Relaxed structures: amorphous Ni44Pt31B18P7

A learned potential made each cell by melting and quenching, and DFT then relaxed it at 0 K.

A cell of the glass, with its volume free (B17Ni43P7Pt30), relaxed in r2SCAN:
97
Lattice="10.4318 0 0 0 10.4318 0 0 0 10.4318" pbc="T T T"
B 9.931 5.811 0.169
Ni 3.26 5.158 0.436
Ni 5.536 6.178 0.382
Pt 1.255 7.036 0.408
Ni 5.681 1.078 0.461
Pt 2.919 2.554 0.602
Pt 0.531 1.135 0.85
Pt 8.123 6.417 0.945
Pt 8.189 1.114 1.112
Pt 6.079 8.809 1.07
B 6.732 2.662 1.307
Ni 9.988 9.197 1.346
B 4.537 10.167 1.51
Pt 2.521 9.434 1.587
B 0.948 3.105 1.673
Ni 6.716 4.561 1.825
Ni 3.541 7.114 1.912
Ni 9.13 3.319 2.157
P 4.569 5.21 2.233
Ni 4.85 3.004 2.262
Pt 10.348 5.557 2.274
P 8.032 9.541 2.354
B 0.894 10.357 2.564
Ni 3.709 1.017 2.721
Ni 6.146 0.382 2.763
Pt 2.327 4.178 2.808
Ni 1.07 7.805 2.847
Pt 6.151 6.84 3.088
Ni 8.835 7.596 3.088
Ni 4.534 8.914 3.261
Ni 7.016 2.693 3.365
Pt 0.564 1.894 3.481
Ni 8.572 0.871 3.764
Ni 8.093 5.178 3.765
Ni 10.147 9.504 3.908
B 8.816 2.863 4.078
P 1.265 6.066 4.141
Ni 5.399 4.437 4.227
P 5.316 1.732 4.298
Pt 2.197 10.178 4.301
Pt 3.593 6.497 4.398
Ni 3.506 2.752 4.538
Ni 10.172 4.17 4.451
B 7.697 6.989 4.616
Pt 7.207 9.122 4.58
B 3.435 8.559 4.928
Ni 1.465 7.942 5.292
Ni 2.077 4.412 5.384
Pt 4.792 10.217 5.542
Ni 7.59 3.569 5.629
Ni 5.863 7.138 5.694
Ni 9.346 8.026 5.665
P 9.074 10.259 5.703
Ni 7.095 1.093 5.836
Ni 9.444 2.011 5.846
Pt 1.613 1.945 6.028
B 0.331 3.629 6.225
P 6.122 5.069 6.157
Ni 5.207 2.79 6.298
Pt 0.23 5.909 6.264
Ni 8.096 5.996 6.264
B 3.263 3.125 6.632
Ni 4.041 5.036 6.633
Pt 3.633 7.987 6.936
Pt 1.804 9.978 6.961
B 6.244 10.167 7.048
B 7.881 2.357 7.299
Pt 7.483 8.493 7.4
B 9.473 7.204 7.588
Ni 3.828 1.153 7.7
Pt 9.275 3.927 7.672
Ni 9.809 9.719 7.685
Ni 1.465 3.938 7.785
Ni 0.956 7.764 7.779
Pt 6.555 4.038 8.2
Pt 5.598 6.643 8.281
Pt 6.34 1.349 8.404
B 3.275 9.548 8.403
Pt 2.666 5.971 8.543
Ni 3.665 3.485 8.597
Ni 5.304 9.434 8.581
Pt 1.454 1.665 8.769
Ni 0.184 5.832 8.821
Ni 8.212 6.023 8.779
Pt 9.097 1.54 8.941
B 4.568 5.133 9.313
B 4.458 1.918 9.506
Ni 9.444 8.016 9.546
Pt 1.246 9.482 9.586
Ni 7.7 9.857 9.649
P 7.136 7.713 9.683
B 9.682 10.114 9.848
Ni 3.58 0.229 10.045
Pt 3.734 8.008 9.969
Ni 7.935 3.536 10.347
Pt 0.097 3.756 10.307
Ni 5.37 3.536 10.371

A cell of the glass, with its volume free (B19Ni45P7Pt32), relaxed in r2SCAN:
103
Lattice="10.6682 0 0 0 10.6682 0 0 0 10.6682" pbc="T T T"
Ni 10.059 9.772 0.133
Pt 10.527 4.962 0.308
B 2.193 7.853 0.289
Ni 8.267 6.121 0.431
Ni 2.716 0.657 0.538
B 6.469 1.149 0.46
B 8.648 8.329 0.545
Ni 0.223 1.604 0.623
Ni 4.82 2.458 0.591
Pt 2.26 3.407 0.656
Ni 10.314 7.474 0.987
Pt 6.607 8.068 1.044
Ni 8.697 0.977 1.245
Ni 4.335 4.977 1.2
B 4.922 6.81 1.193
Pt 3.919 8.573 1.364
B 6.187 4.206 1.665
Pt 1.369 9.306 1.713
B 10.469 0.07 1.86
Ni 6.945 2.404 1.919
B 1.07 4.623 2.002
Pt 2.002 6.482 1.956
Ni 8.201 4.431 2.067
Pt 6.4 10.557 2.136
P 3.345 2.011 2.224
Ni 8.913 9.495 2.349
Pt 10.428 3.109 2.595
Ni 1.447 1 2.692
Ni 8.438 7.21 2.659
Pt 6.093 5.975 2.846
Ni 10.27 5.697 2.892
Pt 3.854 10.608 3.144
B 7.819 1.042 3.191
Pt 4.917 3.385 3.227
Ni 2.305 3.782 3.341
Ni 5.537 8.502 3.444
Ni 10.648 8.15 3.458
Ni 9.711 0.777 3.618
Ni 3.78 6.738 3.784
P 8.306 5.4 3.974
B 8.801 8.521 4.215
Pt 8.138 2.891 4.339
Ni 5.969 1.361 4.364
Ni 7.53 10.042 4.355
Pt 1.664 9.721 4.52
P 3.745 4.76 4.702
Pt 1.328 6.005 4.757
Ni 7.174 7.199 4.784
Pt 1.103 2.055 4.895
P 5.304 9.977 4.985
Ni 9.612 6.856 5.074
B 9.812 2.093 5.326
P 2.592 7.814 5.344
Ni 5.672 5.34 5.4
Pt 3.618 0.806 5.848
B 6.708 2.328 5.908
Ni 4.866 3.076 5.97
Pt 4.884 7.883 5.973
Pt 10.14 10.661 6.023
Ni 8.418 5.088 6.066
B 1.579 0.073 6.365
Pt 2.412 4.055 6.381
B 10.627 5.679 6.389
Pt 8.252 8.733 6.406
Ni 0.597 8.148 6.529
Ni 6.519 0.268 6.59
Ni 8.42 1.759 6.785
Pt 10.218 3.539 6.848
Ni 2.834 9.267 6.963
B 3.493 2.41 7.32
Ni 2.762 6.858 7.347
Ni 1.521 1.783 7.406
Pt 6.849 6.541 7.423
Pt 6.934 3.696 7.484
B 8.497 10.543 7.453
Ni 9.474 6.839 7.622
Pt 4.578 5.094 7.953
B 4.748 7.24 8.052
Ni 6.073 8.892 8.154
Pt 0.834 5.415 8.265
Ni 0.988 10.193 8.255
B 8.845 3.024 8.525
Ni 9.508 9.144 8.491
P 5.754 0.345 8.638
Pt 3.446 0.515 8.676
Ni 4.941 2.613 8.714
Ni 2.654 3.473 8.842
Ni 8.665 4.991 8.942
Pt 9.529 0.988 9.03
Ni 0.242 3.133 9.279
Pt 3.594 8.505 9.295
Ni 7.134 1.863 9.421
Ni 7.947 7.616 9.388
Pt 0.846 7.891 9.352
P 1.339 1.275 9.539
B 9.786 6.63 9.714
Ni 5.53 6.626 9.878
B 4.203 4.11 9.982
Pt 2.881 5.906 9.991
Pt 7.534 10.043 10.107
Pt 6.478 4.284 10.293
Ni 8.829 3.095 10.648
Ni 4.971 10.538 10.648

A cell of the glass, with its volume free (B17Ni43P7Pt30), relaxed in r2SCAN:
97
Lattice="10.4916 0 0 0 10.4916 0 0 0 10.4916" pbc="T T T"
Pt 7.264 4.092 0.293
Ni 6.141 8.539 0.322
Ni 9.277 1.054 0.619
Pt 0.733 4.502 0.651
P 5.601 0.157 0.762
B 2.392 8.285 0.874
Ni 5.947 6.124 0.95
Pt 4.545 4.04 1.099
B 2.748 5.034 1.057
Ni 1.655 10.117 1.108
Ni 10.478 6.958 1.374
P 8.203 7.989 1.395
B 2.58 1.489 1.456
Ni 7.047 1.752 1.476
Pt 3.741 6.869 1.741
Ni 9.887 9.372 1.782
Ni 4.186 9.423 1.926
Pt 9.086 3.378 2.033
Ni 8.318 5.92 2.015
Ni 7.21 9.859 2.154
Ni 0.649 1.773 2.315
Pt 4.631 1.627 2.409
Ni 2.548 3.265 2.412
B 10.198 5.192 2.425
Ni 6.293 7.669 2.783
Ni 1.892 5.522 2.871
Pt 1.677 8.358 2.92
Pt 6.389 4.35 2.951
B 0.627 10.34 3.064
Ni 2.515 0.486 3.151
Pt 8.947 0.843 3.205
P 5.502 9.501 3.712
Pt 0.247 3.787 4.081
Pt 10.34 6.618 4.065
P 5.621 6.211 4.195
Ni 6.548 0.886 4.268
B 2.322 3.866 4.314
Ni 3.604 7.009 4.334
Ni 4.17 4.539 4.446
Ni 7.793 6.13 4.387
Ni 10.167 9.191 4.443
P 5.486 2.754 4.508
Ni 3.387 2.18 4.734
B 9.604 2.006 4.785
Pt 7.981 3.307 4.839
Pt 3.509 9.521 4.819
Pt 7.461 9.065 4.896
Pt 0.933 1.051 4.981
Ni 1.881 5.576 5.325
B 9.009 7.653 5.258
Ni 1.655 7.946 5.572
Ni 9.017 0.415 5.934
B 8.1 4.937 6.121
B 7.052 0.377 6.16
Ni 1.75 3.263 6.153
Ni 5.123 6.541 6.297
B 3.133 6.74 6.389
Ni 5.399 1.502 6.459
Pt 5.914 4.048 6.581
Pt 10.23 5.176 6.604
Ni 9.853 2.633 6.657
P 3.784 0.097 6.777
Pt 7.644 6.934 6.783
Ni 3.443 4.721 6.909
Pt 10.141 8.423 6.984
Ni 1.644 10.155 6.975
B 1.079 1.625 7.163
Ni 3.472 8.503 7.34
Ni 1.585 6.681 7.673
Pt 7.635 1.875 7.773
Pt 7.65 9.582 7.773
Pt 3.099 1.936 8.015
B 4.588 3.598 8.167
Pt 8.05 4.581 8.205
Pt 10.107 0.634 8.373
Ni 0.972 3.404 8.403
Ni 5.836 7.809 8.381
B 8.703 7.879 8.422
Ni 3.803 6.515 8.481
Pt 5.158 10.252 8.544
P 10.198 5.015 8.976
Ni 5.643 5.173 9.102
Pt 1.401 8.999 9.299
Pt 2.999 4.357 9.433
Ni 10.345 7.067 9.365
Pt 5.48 2.383 9.587
Ni 9.463 3.016 9.742
Ni 7.271 0.28 9.941
Pt 7.876 6.72 9.917
Ni 3.811 8.502 9.947
B 7.703 2.176 10.012
B 5.076 6.96 9.956
Ni 9.015 9.123 10.022
Pt 1.287 1.774 10.311
Ni 2.062 6.652 10.26
B 0.136 10.336 10.32
Ni 3.656 0.634 10.486

A cell of the glass, with its volume free (B19Ni45P7Pt32), relaxed in r2SCAN:
103
Lattice="10.628 0 0 0 10.628 0 0 0 10.628" pbc="T T T"
B 4.904 10.523 0.034
Pt 3.648 4.204 0.056
Pt 6.736 9.359 0.134
Pt 8.62 4.36 0.211
Ni 8.195 6.871 0.408
Ni 8.446 1.885 0.609
Pt 6.009 5.468 0.584
Ni 0.353 0.475 0.681
B 5.084 2.89 0.838
B 4.103 6.25 0.856
Ni 3.16 8.004 0.886
Ni 6.095 1.158 1.027
B 1.859 3.78 1.075
Ni 3.408 1.853 1.201
Pt 9.236 9.29 1.297
B 2.044 9.9 1.41
Pt 0.022 2.879 1.611
Ni 10.42 6.744 1.674
Ni 6.75 3.39 1.794
Ni 2.229 5.783 1.784
Ni 5.546 7.631 1.942
Pt 4.188 10.048 1.946
P 8.89 5.346 2.293
Ni 9.266 0.863 2.618
Ni 7.99 7.492 2.708
Ni 7.059 9.845 2.676
Pt 0.973 8.71 2.759
Pt 1.81 0.733 2.904
P 7.159 1.445 2.945
Ni 4.442 5.148 2.911
Ni 4.899 2.546 3.015
Pt 2.413 3.397 3.011
Ni 6.88 5.519 3.073
Ni 0.113 4.914 3.449
B 1.141 6.68 3.391
Pt 8.628 3.32 3.499
Pt 3.388 7.554 3.469
P 9.065 9.279 3.601
B 5.865 4.049 3.844
P 5.355 8.82 3.847
Ni 5.424 0.383 4.036
Ni 9.787 7.198 4.223
Ni 0.266 2.319 4.26
P 3.535 1.503 4.369
Ni 10.62 10.487 4.375
B 7.627 6.602 4.649
Ni 5.541 6.815 4.745
Ni 3.194 9.92 4.731
Pt 2.268 5.429 4.767
Ni 8.284 0.468 4.907
Ni 6.612 2.306 4.915
Ni 7.442 8.562 4.905
Ni 1.333 7.843 5.19
B 0.61 3.933 5.346
Ni 4.554 3.9 5.304
Pt 6.976 4.721 5.554
B 10.142 1.261 5.771
Pt 2.321 2.748 5.902
Ni 0.004 5.666 5.972
Pt 9.293 3.226 6.149
Pt 5.417 9.512 6.18
Pt 9.876 8.986 6.256
Pt 1.36 0.089 6.384
Ni 4.699 1.465 6.353
P 6.828 0.735 6.581
B 1.739 6.452 6.65
Pt 8.452 6.736 6.578
B 3.49 10.402 6.719
Pt 3.963 6.028 6.788
B 5.616 4.707 7.175
Ni 8.962 0.747 7.271
Pt 2.57 8.46 7.308
Ni 6.738 2.919 7.394
Ni 6.031 7.339 7.399
Ni 0.397 2.103 7.644
Ni 7.625 9.247 7.692
Pt 1.582 4.536 7.775
Ni 2.91 1.165 8.022
Pt 4.171 3.476 8.031
Pt 0.219 7.143 8.131
B 9.603 9.69 8.138
Ni 9.544 4.897 8.206
B 4.253 7.535 8.219
Pt 7.077 5.259 8.621
Pt 4.52 9.747 8.721
Ni 0.638 10.591 8.82
Pt 6.744 0.855 8.919
Ni 8.801 2.64 8.88
B 0.001 3.503 9.017
P 7.183 7.571 9.188
Pt 2.815 6.515 9.462
Ni 9.118 8.417 9.507
B 10.341 1.588 9.594
B 2.83 8.649 9.553
Ni 9.009 0.161 9.743
Ni 4.516 1.687 9.775
Pt 1.655 2.37 9.953
Ni 6.426 3.171 9.963
Ni 5.12 7.535 9.984
B 10.191 6.905 10.235
Pt 0.611 5.08 10.357
Ni 2.766 10.545 10.354
Pt 0.898 8.622 10.488

A cell of the glass, with its volume free (B17Ni43P7Pt30), relaxed in r2SCAN:
97
Lattice="10.4321 0 0 0 10.4321 0 0 0 10.4321" pbc="T T T"
Ni 2.319 2.275 0.12
Ni 4.232 7.925 0.237
Pt 1.225 4.645 0.309
Pt 1.776 8.206 0.3
Pt 7.737 3.06 0.385
Ni 6.922 8.055 0.359
Ni 9.665 8.845 0.407
Ni 4.74 2.163 0.805
Ni 3.306 0.049 0.886
Ni 7.782 5.651 0.954
B 2.079 6.313 1.186
Pt 0.823 0.451 1.273
Ni 10.329 6.62 1.289
Pt 3.592 4.698 1.632
P 7.388 9.762 1.713
Ni 9.532 4.288 1.89
Ni 6.028 4.038 2.013
B 0.694 8.862 1.992
Ni 5.684 6.733 2.097
Ni 9.187 1.75 2.171
P 3.049 2.506 2.198
Pt 5.193 9.239 2.168
Ni 0.939 2.877 2.354
Pt 6.642 1.419 2.572
B 7.839 3.224 2.575
Pt 8.118 7.558 2.62
Pt 3.247 7.176 2.704
Ni 9.364 9.843 2.715
Ni 1.305 5.303 3.031
B 9.612 5.931 3.046
Ni 4.201 0.992 3.108
Pt 2.359 9.59 3.288
Pt 7.663 5.125 3.689
P 5.241 5.41 3.663
B 10.419 1.622 3.78
Pt 0.28 7.732 3.754
Ni 4.314 3.412 3.851
Ni 7.146 9.585 3.984
Ni 2.05 1.601 4.101
Ni 9.198 3.151 4.173
B 0.765 3.354 4.33
B 9.049 9.263 4.579
Ni 8.577 0.901 4.653
Ni 0.35 10.273 4.675
Ni 3.445 5.552 4.846
B 1.623 6.411 4.817
Pt 4.719 9.549 4.817
Pt 6.741 2.846 4.948
Pt 10.191 5.242 5.09
B 6.367 0.659 5.16
Pt 8.289 7.448 5.412
Ni 2.931 7.859 5.358
Pt 5.535 7.011 5.536
Pt 4.478 1.636 5.67
Pt 2.31 3.498 5.748
Ni 0.202 1.973 5.829
Pt 2.418 0.064 6.218
Ni 7.169 5.117 6.199
Ni 0.811 8.429 6.251
Ni 6.633 9.409 6.455
Ni 9.096 9.745 6.526
B 4.405 8.532 6.652
B 0.497 0.06 6.816
Pt 4.795 4.086 6.835
Ni 7.512 1.291 6.873
Pt 1.674 5.975 6.927
B 6.917 3.199 7.027
Pt 9.014 3.619 7.066
P 9.611 7.702 7.317
B 2.844 4.337 7.776
P 5.955 5.974 7.768
Ni 3.134 2.141 7.928
Ni 4.458 10.395 7.853
Ni 8.394 6.167 8.006
Pt 2.758 8.336 8.031
Pt 9.885 1.265 8.14
Pt 0.985 3.568 8.316
Ni 3.781 6.029 8.36
P 6.765 10.388 8.391
Pt 5.577 8.105 8.48
Ni 0.236 9.21 8.549
Pt 5.726 2.097 8.749
Ni 7.046 4.295 8.674
Ni 8.136 8.638 8.668
Ni 2.015 0.314 9.048
Ni 0.34 6.775 9.039
Ni 3.82 3.864 9.543
B 3.822 1.144 9.623
Ni 9.355 4.629 9.625
B 3.553 9.515 9.607
B 10.309 0.264 9.919
P 8.805 6.931 10.067
Pt 5.521 5.74 10.186
Ni 5.456 10.232 10.157
Pt 8.159 0.437 10.251
B 5.763 3.663 10.336
Ni 10.235 2.415 10.42

A cell of the glass, with its volume free (B19Ni45P7Pt32), relaxed in r2SCAN:
103
Lattice="10.6483 0 0 0 10.6483 0 0 0 10.6483" pbc="T T T"
B 0.951 3.653 0.069
Pt 10.466 5.361 0.128
Pt 2.357 6.454 0.101
B 7.415 7.583 0.113
Ni 3.932 1.812 0.174
Ni 3.138 4.067 0.437
Ni 7.909 5.46 0.392
Pt 4.536 8.111 0.391
B 7.397 0.86 0.743
B 1.816 8.301 0.977
Ni 1.207 1.959 1.126
Ni 7.808 9.41 1.148
Pt 2.603 10.251 1.146
Pt 5.502 0.001 1.214
Ni 7.446 2.948 1.179
Ni 9.478 0.621 1.332
Ni 0.162 9.243 1.505
Ni 1.246 4.352 1.936
Ni 4.313 5.714 1.953
Pt 6.649 7.092 2.015
Ni 0.751 6.885 2.076
Pt 5.025 3.159 2.18
P 7.491 4.817 2.447
Ni 9.582 5.217 2.412
B 5.219 8.651 2.362
Ni 3.104 7.89 2.475
Pt 9.764 2.738 2.641
B 2.453 5.877 2.552
Ni 9.058 7.615 2.55
Ni 7.59 0.88 2.741
Ni 3.008 1.748 2.707
P 9.081 9.762 2.931
B 1.251 2.682 3.117
Pt 0.751 0.419 3.255
P 5.548 1.288 3.398
Ni 3.014 4.197 3.539
Pt 4.101 10.113 3.518
Ni 6.873 9.29 3.573
Ni 7.277 3.048 3.746
Ni 5.827 5.092 3.774
B 10.243 6.525 3.795
Ni 0.016 8.587 4.119
Ni 8.236 5.897 4.303
Pt 5.04 7.525 4.299
Pt 0.46 4.537 4.432
Pt 1.945 6.875 4.439
P 2.161 9.25 4.471
Ni 10.055 2.129 4.992
Pt 4.887 2.814 4.998
Pt 1.977 2.199 5.089
Pt 8.971 10.416 5.125
Ni 6.784 0.963 5.195
B 6.545 6.324 5.183
B 2.379 4.174 5.573
P 8.132 2.647 5.675
Pt 4.063 5.377 5.698
Ni 7.754 8.043 5.69
Ni 3.372 0.248 5.846
Ni 10.013 6.872 5.754
Ni 0.874 10.388 5.766
Ni 6.808 4.376 5.953
Pt 5.584 9.474 6.052
Ni 9.281 4.498 6.161
B 9.758 8.809 6.171
Ni 3.179 8.38 6.286
Pt 1.467 5.628 6.82
Pt 6.028 6.541 7.182
Ni 0.884 8.4 7.178
Pt 0.326 1.763 7.252
Pt 3.527 3.113 7.277
B 3.992 9.887 7.446
Ni 7.662 10.214 7.356
Pt 5.667 1.23 7.48
B 9.961 5.952 7.522
B 6.867 8.414 7.468
B 3.676 1.054 7.741
Ni 10.004 10.192 7.691
Pt 8.29 2.239 7.889
Ni 9.055 7.862 7.871
Ni 2.088 10.638 7.966
Ni 5.879 3.79 8.21
P 2.619 7.082 8.169
Pt 10.574 4.107 8.378
Pt 8.102 5.389 8.354
Ni 4.459 8.167 8.366
Ni 3.995 5.411 8.752
Ni 0.498 6.833 8.917
B 10.627 8.803 9
Pt 1.963 2.531 9.323
B 4.083 3.333 9.38
Pt 6.616 9.036 9.436
Ni 4.229 10.445 9.376
Ni 2.119 8.749 9.555
Pt 8.426 0.294 9.693
P 7.482 3.622 9.734
Ni 6.082 6.492 9.736
B 2.483 0.56 9.949
Pt 0.413 0.002 9.999
Ni 6.22 1.757 9.955
Pt 9.651 2.662 10.428
Pt 9.45 7.835 10.543
Ni 5.47 4.19 10.582
B 4.421 5.92 10.639
